Relaxed structures from a DFT study of SiH(NMe2)3 adsorbed on α-quartz SiO2(0001) with 9.7 geminal silanols per nm²

They can include metastable forms and reference structures, such as a clean host or a free molecule. Learned potentials proposed many of the starting structures, and made any amorphous part.

A slab (C6H47N3O84Si36), relaxed in r2SCAN+rVV10 with the first 56 atoms held:
176
Lattice="12.8783 0 0 -6.4392 11.153 0 0 0 30" pbc="T T F"
O 4.898 0.035 5
H 0.004 0.703 5.009
O 0.299 1.628 5
H 8.283 2.296 5.009
O 8.578 3.221 5
H 3.683 3.89 5.009
O 3.978 4.815 5
H -0.916 5.483 5.009
O -0.621 6.408 5
H 7.363 7.076 5.009
O 7.658 8.001 5
H 2.764 8.669 5.009
O 3.058 9.595 5
H -1.836 10.263 5.009
H 6.634 0.006 5.192
H 2.035 1.599 5.192
H 10.314 3.192 5.192
H 5.714 4.786 5.192
H 1.115 6.379 5.192
H -3.485 7.972 5.192
H 4.794 9.565 5.192
O 7.541 0.274 5.441
O 2.942 1.867 5.441
O -1.658 3.46 5.441
O 6.621 5.053 5.441
O 2.022 6.647 5.441
O -2.578 8.24 5.441
O 5.701 9.833 5.441
Si 4.106 0.968 6.098
Si -0.493 2.562 6.098
Si 7.786 4.155 6.098
Si 3.187 5.748 6.098
Si -1.413 7.341 6.098
Si 6.866 8.935 6.098
Si 2.267 10.528 6.098
O 9.677 0.513 6.697
O 5.077 2.107 6.697
O 0.478 3.7 6.697
O 8.757 5.293 6.697
O 4.157 6.887 6.697
O -0.442 8.48 6.697
O -5.042 10.073 6.697
O -0.869 1.538 7.291
O 7.41 3.131 7.291
O 2.81 4.724 7.291
O -1.789 6.317 7.291
O 6.49 7.911 7.291
O 1.891 9.504 7.291
O -2.709 11.097 7.291
Si 10.744 0.739 7.89
Si 6.144 2.333 7.89
Si 1.545 3.926 7.89
Si -3.054 5.519 7.89
Si 5.224 7.113 7.89
Si 0.625 8.706 7.89
Si -3.974 10.299 7.89
O 6.617 0.915 8.489
O 2.009 2.506 8.488
O 10.302 4.103 8.49
O 5.73 5.692 8.457
O 1.089 7.285 8.491
O -3.501 8.886 8.502
O 4.771 10.469 8.485
O 10.075 1.58 9.099
O 5.454 3.165 9.086
O 0.865 4.759 9.096
O 9.141 6.356 9.09
O 4.549 7.94 9.1
O -0.055 9.541 9.094
O -4.661 11.141 9.092
Si 1.74 1.48 9.707
Si 10.034 3.074 9.707
Si 5.42 4.667 9.663
Si 0.809 6.252 9.702
Si -3.777 7.844 9.708
Si 4.504 9.437 9.698
Si -0.095 11.033 9.698
O 3.95 4.917 10.273
O 4.893 0.084 10.377
O 0.307 1.707 10.417
O 8.576 3.287 10.375
O -0.648 6.446 10.37
O 7.644 8.051 10.376
O 3.046 9.632 10.368
O 7.487 0.112 10.819
O 2.896 1.717 10.814
O -1.708 3.316 10.833
O 6.529 4.88 10.817
O 1.939 6.492 10.835
O -2.643 8.066 10.84
O 5.645 9.68 10.818
Si 3.27 5.81 11.432
Si 4.187 1.031 11.482
Si -0.412 2.65 11.525
Si 7.844 4.224 11.473
Si -1.354 7.359 11.505
Si 6.939 8.992 11.486
Si 2.341 10.57 11.48
O 4.328 6.913 11.949
O 9.861 0.503 11.981
O 5.26 2.123 11.986
O 8.868 5.361 11.967
O -0.279 8.445 12.019
O -4.862 10.078 11.995
O 0.646 3.743 12.055
O 2.901 4.906 12.71
O 3.733 0.208 12.797
O -0.891 1.806 12.821
O 7.416 3.386 12.791
O -1.81 6.51 12.801
O 6.475 8.169 12.799
O 1.884 9.74 12.789
Si 10.752 0.873 13.284
Si 6.171 2.475 13.278
Si 1.634 4.085 13.3
Si -3.107 5.671 13.283
Si 5.219 7.258 13.258
Si 0.645 8.826 13.293
Si -3.95 10.449 13.283
O 6.91 1.219 13.986
O 2.347 2.808 14.009
O 5.951 6.006 13.978
O 1.393 7.599 14.031
O -3.21 9.216 14.019
O 5.076 10.784 13.995
H 9.92 3.5 14.114
O 10.324 4.384 14.058
H 5.553 5.126 14.134
H 0.596 0.007 14.242
H 6.501 0.346 14.159
H 1.936 1.931 14.153
H 1.043 6.683 14.169
O 8.882 6.662 14.248
H 3.328 7.96 14.239
H -3.611 8.329 14.162
H 4.665 9.914 14.172
O 1.551 0.198 14.282
H 8.831 1.492 14.257
O 9.781 1.711 14.299
H 4.292 3.159 14.278
O 5.246 3.359 14.301
H 7.93 6.465 14.266
O 4.286 8.143 14.271
H -1.232 9.556 14.275
O -0.276 9.744 14.293
O 0.86 5.022 14.363
H 0.792 4.65 15.341
H -1.159 3.388 15.739
H 0.116 2.188 16.028
H 2.411 5.88 16.021
H 4.158 5.635 16.143
C -0.419 3.036 16.46
H -0.927 5.639 16.622
C 3.246 5.848 16.717
N 0.528 4.126 16.76
H 2.368 2.344 16.898
H 3.363 6.85 17.148
C -0.185 5.274 17.339
H -0.94 2.694 17.362
H 0.516 6.079 17.559
Si 1.944 3.55 17.652
N 3.03 4.864 17.763
H 5.091 4.584 18.165
H -0.71 5 18.262
H 1.656 0.968 18.683
C 4.151 4.81 18.687
N 1.613 2.989 19.231
H 4.276 5.775 19.193
H 3.989 4.044 19.444
C 1.426 1.588 19.549
H 0.393 1.376 19.854
H 1.507 4.911 20.058
C 1.338 3.872 20.346
H 2.084 1.28 20.373
H 0.3 3.776 20.694
H 1.992 3.646 21.198

A slab (C6H47N3O84Si36), relaxed in r2SCAN+rVV10 with the first 56 atoms held:
176
Lattice="12.8783 0 0 -6.4392 11.153 0 0 0 30" pbc="T T F"
O 4.898 0.035 5
H 0.004 0.703 5.009
O 0.299 1.628 5
H 8.283 2.296 5.009
O 8.578 3.221 5
H 3.683 3.89 5.009
O 3.978 4.815 5
H -0.916 5.483 5.009
O -0.621 6.408 5
H 7.363 7.076 5.009
O 7.658 8.001 5
H 2.764 8.669 5.009
O 3.058 9.595 5
H -1.836 10.263 5.009
H 6.634 0.006 5.192
H 2.035 1.599 5.192
H 10.314 3.192 5.192
H 5.714 4.786 5.192
H 1.115 6.379 5.192
H -3.485 7.972 5.192
H 4.794 9.565 5.192
O 7.541 0.274 5.441
O 2.942 1.867 5.441
O -1.658 3.46 5.441
O 6.621 5.053 5.441
O 2.022 6.647 5.441
O -2.578 8.24 5.441
O 5.701 9.833 5.441
Si 4.106 0.968 6.098
Si -0.493 2.562 6.098
Si 7.786 4.155 6.098
Si 3.187 5.748 6.098
Si -1.413 7.341 6.098
Si 6.866 8.935 6.098
Si 2.267 10.528 6.098
O 9.677 0.513 6.697
O 5.077 2.107 6.697
O 0.478 3.7 6.697
O 8.757 5.293 6.697
O 4.157 6.887 6.697
O -0.442 8.48 6.697
O -5.042 10.073 6.697
O -0.869 1.538 7.291
O 7.41 3.131 7.291
O 2.81 4.724 7.291
O -1.789 6.317 7.291
O 6.49 7.911 7.291
O 1.891 9.504 7.291
O -2.709 11.097 7.291
Si 10.744 0.739 7.89
Si 6.144 2.333 7.89
Si 1.545 3.926 7.89
Si -3.054 5.519 7.89
Si 5.224 7.113 7.89
Si 0.625 8.706 7.89
Si -3.974 10.299 7.89
O 6.617 0.912 8.482
O 2.016 2.507 8.489
O 10.298 4.1 8.487
O 5.695 5.693 8.486
O 1.096 7.286 8.487
O -3.502 8.879 8.485
O 4.783 10.472 8.479
O 10.068 1.572 9.097
O 5.466 3.167 9.096
O 0.866 4.761 9.095
O 9.145 6.354 9.095
O 4.544 7.947 9.094
O -0.052 9.541 9.096
O -4.653 11.134 9.095
Si 1.747 1.474 9.703
Si 10.029 3.067 9.7
Si 5.426 4.661 9.699
Si 0.827 6.255 9.701
Si -3.773 7.848 9.699
Si 4.506 9.443 9.693
Si -0.093 11.036 9.697
O 4.894 0.091 10.372
O 0.296 1.681 10.382
O 8.574 3.273 10.371
O 3.975 4.867 10.378
O -0.624 6.462 10.38
O 7.654 8.058 10.376
O 3.053 9.661 10.361
O 7.488 0.127 10.816
O 2.889 1.709 10.823
O -1.709 3.302 10.822
O 6.571 4.898 10.817
O 1.971 6.491 10.819
O -2.63 8.086 10.818
O 5.644 9.679 10.816
Si 4.186 1.023 11.488
Si -0.413 2.621 11.492
Si 7.869 4.215 11.48
Si 3.268 5.81 11.487
Si -1.333 7.406 11.487
Si 6.944 9.002 11.482
Si 2.351 10.6 11.475
O 9.857 0.541 11.985
O 5.252 2.12 11.998
O 0.656 3.716 11.999
O 8.942 5.307 11.983
O 4.341 6.903 11.99
O -0.263 8.5 11.989
O -4.872 10.104 11.984
O 3.739 0.185 12.794
O -0.864 1.794 12.806
O 7.419 3.387 12.793
O 2.818 4.982 12.8
O -1.787 6.577 12.799
O 6.497 8.176 12.798
O 1.909 9.763 12.783
Si 10.761 0.89 13.286
Si 6.167 2.489 13.284
Si 1.569 4.077 13.29
Si -3.033 5.666 13.282
Si 5.252 7.264 13.283
Si 0.661 8.86 13.273
Si -3.955 10.441 13.281
O 6.903 1.248 14.013
O 2.311 2.832 14.009
O -2.289 4.42 13.998
O 6.002 6.018 13.992
O 1.41 7.599 13.963
O -3.245 9.175 13.989
O 5.056 10.791 14.001
H 6.495 0.38 14.216
H 1.909 1.958 14.19
H 10.179 3.553 14.188
H 5.594 5.147 14.177
H 0.993 6.735 14.155
H -3.663 8.306 14.158
H 4.643 9.926 14.193
H 0.616 0.004 14.289
O 1.57 0.197 14.292
H 8.881 1.592 14.287
O 9.835 1.788 14.294
H 4.295 3.211 14.286
O 5.248 3.408 14.282
H -0.306 4.791 14.292
O 0.649 4.982 14.297
H 7.951 6.353 14.267
O 8.905 6.552 14.288
H 3.367 7.956 14.272
O 4.322 8.15 14.296
O -0.233 9.775 14.285
H -1.164 9.534 14.416
H 4.45 1.066 15.473
H -1.44 7.295 15.526
H 2.389 9.706 15.735
H -2.565 10.64 16.035
H 7.87 0.013 16.053
H 0.152 7.623 16.239
C 4.273 0.446 16.363
C -0.902 7.476 16.471
C 2.019 10.38 16.524
H 6.313 2.171 16.829
H -3.485 8.358 16.798
H 3.495 0.954 16.953
H 2.9 10.839 16.994
N 5.49 0.253 17.115
H -1.001 6.561 17.073
N -1.421 8.631 17.163
N 1.219 9.679 17.498
C 6.039 1.488 17.642
H 2.324 7.876 17.58
C -2.781 8.461 17.634
Si -0.452 9.907 17.788
H 6.938 1.284 18.229
C 1.952 8.675 18.238
H -3.092 9.326 18.226
H 5.323 2.012 18.291
H -2.883 7.569 18.267
H 2.819 9.111 18.751
H 1.312 8.214 18.994
H -0.632 9.921 19.274

A slab (C6H47N3O84Si36), relaxed in r2SCAN+rVV10 with the first 56 atoms held:
176
Lattice="12.8783 0 0 -6.4392 11.153 0 0 0 30" pbc="T T F"
O 4.898 0.035 5
H 0.004 0.703 5.009
O 0.299 1.628 5
H 8.283 2.296 5.009
O 8.578 3.221 5
H 3.683 3.89 5.009
O 3.978 4.815 5
H -0.916 5.483 5.009
O -0.621 6.408 5
H 7.363 7.076 5.009
O 7.658 8.001 5
H 2.764 8.669 5.009
O 3.058 9.595 5
H -1.836 10.263 5.009
H 6.634 0.006 5.192
H 2.035 1.599 5.192
H 10.314 3.192 5.192
H 5.714 4.786 5.192
H 1.115 6.379 5.192
H -3.485 7.972 5.192
H 4.794 9.565 5.192
O 7.541 0.274 5.441
O 2.942 1.867 5.441
O -1.658 3.46 5.441
O 6.621 5.053 5.441
O 2.022 6.647 5.441
O -2.578 8.24 5.441
O 5.701 9.833 5.441
Si 4.106 0.968 6.098
Si -0.493 2.562 6.098
Si 7.786 4.155 6.098
Si 3.187 5.748 6.098
Si -1.413 7.341 6.098
Si 6.866 8.935 6.098
Si 2.267 10.528 6.098
O 9.677 0.513 6.697
O 5.077 2.107 6.697
O 0.478 3.7 6.697
O 8.757 5.293 6.697
O 4.157 6.887 6.697
O -0.442 8.48 6.697
O -5.042 10.073 6.697
O -0.869 1.538 7.291
O 7.41 3.131 7.291
O 2.81 4.724 7.291
O -1.789 6.317 7.291
O 6.49 7.911 7.291
O 1.891 9.504 7.291
O -2.709 11.097 7.291
Si 10.744 0.739 7.89
Si 6.144 2.333 7.89
Si 1.545 3.926 7.89
Si -3.054 5.519 7.89
Si 5.224 7.113 7.89
Si 0.625 8.706 7.89
Si -3.974 10.299 7.89
O 6.607 0.911 8.488
O 2.019 2.514 8.503
O 10.292 4.095 8.482
O 5.698 5.694 8.488
O 1.093 7.288 8.489
O -3.496 8.883 8.491
O 4.805 10.471 8.46
O 10.068 1.567 9.098
O 5.466 3.166 9.095
O 0.856 4.772 9.091
O 9.159 6.358 9.101
O 4.532 7.943 9.086
O -0.055 9.538 9.097
O -4.657 11.137 9.089
Si 1.744 1.471 9.708
Si 10.023 3.064 9.695
Si 5.426 4.659 9.697
Si 0.825 6.263 9.71
Si -3.764 7.853 9.708
Si 4.496 9.444 9.666
Si -0.111 11.032 9.701
O 3.028 9.691 10.284
O 4.87 0.073 10.368
O 0.284 1.676 10.372
O 8.566 3.263 10.362
O 3.973 4.858 10.374
O -0.602 6.506 10.428
O 7.651 8.057 10.367
O 7.459 0.122 10.832
O 2.877 1.693 10.841
O -1.714 3.307 10.816
O 6.567 4.893 10.819
O 1.983 6.494 10.815
O -2.631 8.098 10.837
O 5.609 9.656 10.815
Si 2.346 10.592 11.438
Si 4.165 0.984 11.504
Si -0.421 2.616 11.482
Si 7.862 4.199 11.477
Si 3.272 5.803 11.482
Si -1.332 7.442 11.536
Si 6.925 8.997 11.465
O 9.847 0.542 11.949
O -4.92 10.13 11.948
O 5.243 2.067 12.021
O 0.658 3.703 11.989
O 8.941 5.284 11.981
O 4.35 6.889 11.985
O -0.297 8.547 12.088
O 1.969 9.7 12.722
O 3.708 0.137 12.801
O -0.881 1.793 12.794
O 7.408 3.363 12.783
O 2.819 4.974 12.795
O -1.809 6.584 12.824
O 6.501 8.165 12.788
Si 10.739 0.886 13.258
Si 6.171 2.451 13.292
Si 1.571 4.065 13.277
Si -3.044 5.649 13.284
Si 5.261 7.25 13.276
Si 0.717 8.863 13.322
Si -4.027 10.438 13.27
O 6.926 1.233 14.036
O 2.304 2.827 14.014
O -2.279 4.405 13.989
O 6.005 5.999 13.987
O 1.443 7.556 13.958
O -3.452 9.158 14.038
O 5.031 10.785 13.974
H 1.9 1.941 14.15
H 1.023 6.682 14.089
H -3.851 8.274 14.129
H 4.628 9.912 14.148
H 0.551 0.071 14.23
O 1.505 0.267 14.228
H 6.586 0.324 14.216
H 10.19 3.535 14.169
H -0.317 4.782 14.246
H 5.598 5.125 14.159
H 3.372 7.929 14.247
H 8.857 1.589 14.258
O 9.814 1.78 14.268
H 4.291 3.196 14.252
O 5.247 3.375 14.286
O 0.639 4.971 14.278
H 7.916 6.272 14.26
O 8.868 6.485 14.304
O 4.326 8.127 14.294
O -0.012 9.786 14.427
H -0.238 9.438 15.38
H -1.992 10.78 15.601
H 4.441 1.375 15.881
H -1.83 7.513 16.012
C 4.143 0.405 16.3
H 3.049 0.392 16.363
H 0.54 7.183 16.369
H -2.634 8.921 16.704
C -1.811 8.224 16.843
N -0.525 8.938 16.857
H 1.535 8.491 17.019
C 0.571 7.987 17.106
N 4.729 0.202 17.614
H 0.985 10.835 17.648
H -1.969 7.663 17.773
Si -0.385 10.335 17.936
H 0.496 7.539 18.106
H 4.654 2.244 18.168
C 4.355 1.255 18.541
H 3.268 1.271 18.684
H 4.827 1.099 19.511
N -0.375 9.959 19.602
H -2.448 9.674 19.683
H 1.695 10.182 19.814
C -1.57 9.56 20.319
C 0.831 9.863 20.396
H -1.515 8.514 20.648
H 1.011 8.835 20.738
H -1.717 10.18 21.214
H 0.766 10.501 21.287

A slab (C6H47N3O84Si36), relaxed in r2SCAN+rVV10 with the first 56 atoms held:
176
Lattice="12.8783 0 0 -6.4392 11.153 0 0 0 30" pbc="T T F"
O 4.898 0.035 5
H 0.004 0.703 5.009
O 0.299 1.628 5
H 8.283 2.296 5.009
O 8.578 3.221 5
H 3.683 3.89 5.009
O 3.978 4.815 5
H -0.916 5.483 5.009
O -0.621 6.408 5
H 7.363 7.076 5.009
O 7.658 8.001 5
H 2.764 8.669 5.009
O 3.058 9.595 5
H -1.836 10.263 5.009
H 6.634 0.006 5.192
H 2.035 1.599 5.192
H 10.314 3.192 5.192
H 5.714 4.786 5.192
H 1.115 6.379 5.192
H -3.485 7.972 5.192
H 4.794 9.565 5.192
O 7.541 0.274 5.441
O 2.942 1.867 5.441
O -1.658 3.46 5.441
O 6.621 5.053 5.441
O 2.022 6.647 5.441
O -2.578 8.24 5.441
O 5.701 9.833 5.441
Si 4.106 0.968 6.098
Si -0.493 2.562 6.098
Si 7.786 4.155 6.098
Si 3.187 5.748 6.098
Si -1.413 7.341 6.098
Si 6.866 8.935 6.098
Si 2.267 10.528 6.098
O 9.677 0.513 6.697
O 5.077 2.107 6.697
O 0.478 3.7 6.697
O 8.757 5.293 6.697
O 4.157 6.887 6.697
O -0.442 8.48 6.697
O -5.042 10.073 6.697
O -0.869 1.538 7.291
O 7.41 3.131 7.291
O 2.81 4.724 7.291
O -1.789 6.317 7.291
O 6.49 7.911 7.291
O 1.891 9.504 7.291
O -2.709 11.097 7.291
Si 10.744 0.739 7.89
Si 6.144 2.333 7.89
Si 1.545 3.926 7.89
Si -3.054 5.519 7.89
Si 5.224 7.113 7.89
Si 0.625 8.706 7.89
Si -3.974 10.299 7.89
O 6.611 0.913 8.489
O 2.024 2.51 8.489
O 10.307 4.096 8.47
O 5.691 5.691 8.484
O 1.097 7.29 8.495
O -3.502 8.878 8.485
O 4.782 10.474 8.487
O 10.053 1.569 9.088
O 5.466 3.166 9.097
O 0.861 4.762 9.09
O 9.15 6.35 9.098
O 4.547 7.947 9.095
O -0.059 9.547 9.094
O -4.645 11.139 9.098
Si 1.757 1.481 9.706
Si 10.01 3.067 9.678
Si 5.415 4.661 9.698
Si 0.822 6.251 9.703
Si -3.771 7.845 9.697
Si 4.509 9.44 9.697
Si -0.095 11.04 9.708
O 8.549 3.296 10.322
O 4.909 0.111 10.416
O 0.301 1.698 10.377
O 3.957 4.858 10.364
O -0.636 6.457 10.37
O 7.649 8.044 10.362
O 3.056 9.644 10.371
O 7.5 0.12 10.815
O 2.895 1.72 10.83
O -1.745 3.289 10.816
O 6.549 4.906 10.824
O 1.958 6.479 10.831
O -2.632 8.085 10.822
O 5.65 9.673 10.82
Si 4.19 1.054 11.523
Si -0.428 2.638 11.473
Si 7.861 4.219 11.457
Si 3.251 5.778 11.492
Si -1.336 7.395 11.484
Si 6.946 8.981 11.476
Si 2.354 10.588 11.48
O 9.87 0.524 11.983
O 0.594 3.78 11.963
O 8.935 5.314 11.961
O 4.324 6.87 11.998
O -0.255 8.479 11.991
O -4.853 10.066 11.981
O 5.246 2.148 12.054
O 3.717 0.207 12.82
O -0.855 1.8 12.792
O 7.451 3.368 12.761
O 2.801 4.936 12.794
O -1.791 6.569 12.798
O 6.495 8.143 12.784
O 1.906 9.756 12.792
Si 10.781 0.884 13.274
Si 6.212 2.484 13.32
Si 1.518 4.071 13.269
Si -3.047 5.661 13.266
Si 5.247 7.239 13.276
Si 0.664 8.841 13.276
Si -3.957 10.427 13.283
O 6.974 1.193 13.952
O 2.124 2.771 13.981
O -2.315 4.412 13.989
O 5.987 6.002 14.008
O 1.409 7.603 14.002
O -3.193 9.184 13.99
O 5.088 10.784 13.982
H 6.556 0.324 14.116
H 1.695 1.907 14.103
H 8.891 1.563 14.248
H 10.158 3.541 14.167
H 5.61 5.113 14.201
H 7.946 6.367 14.246
H 1.01 6.721 14.164
H -3.604 8.316 14.174
H 4.677 9.912 14.154
O 1.515 0.112 14.303
O 9.846 1.759 14.294
H -0.318 4.835 14.288
O 0.636 5.026 14.274
O 8.902 6.556 14.274
H 3.371 7.975 14.251
O 4.328 8.159 14.275
H -1.221 9.551 14.253
O -0.265 9.739 14.285
H -5.876 11.055 14.258
O 5.416 3.38 14.401
H 4.934 2.973 15.207
H 8.081 3.692 15.682
H 4.588 0.428 15.811
H 3.556 4.647 15.775
H 4.065 6.32 16.025
H 7.055 5.041 16.199
H 2.559 1.545 16.291
H 6.137 1.081 16.375
C 3.721 5.412 16.533
C 5.075 1.003 16.605
C 7.725 4.259 16.555
N 4.469 2.34 16.684
C 3.044 2.195 17.02
H 2.539 3.159 17.005
H 8.599 4.734 17.017
H 2.755 5.644 17.003
H 8.31 1.721 17.378
H 4.956 0.442 17.542
N 7.04 3.413 17.51
N 4.708 4.987 17.505
Si 5.352 3.433 17.756
H 5.577 6.88 17.845
H 2.917 1.748 18.016
C 7.9 2.42 18.12
C 5.114 6.054 18.401
H 8.749 2.899 18.625
H 7.349 1.841 18.863
H 4.259 6.461 18.956
H 5.161 2.921 19.146
H 5.844 5.689 19.126
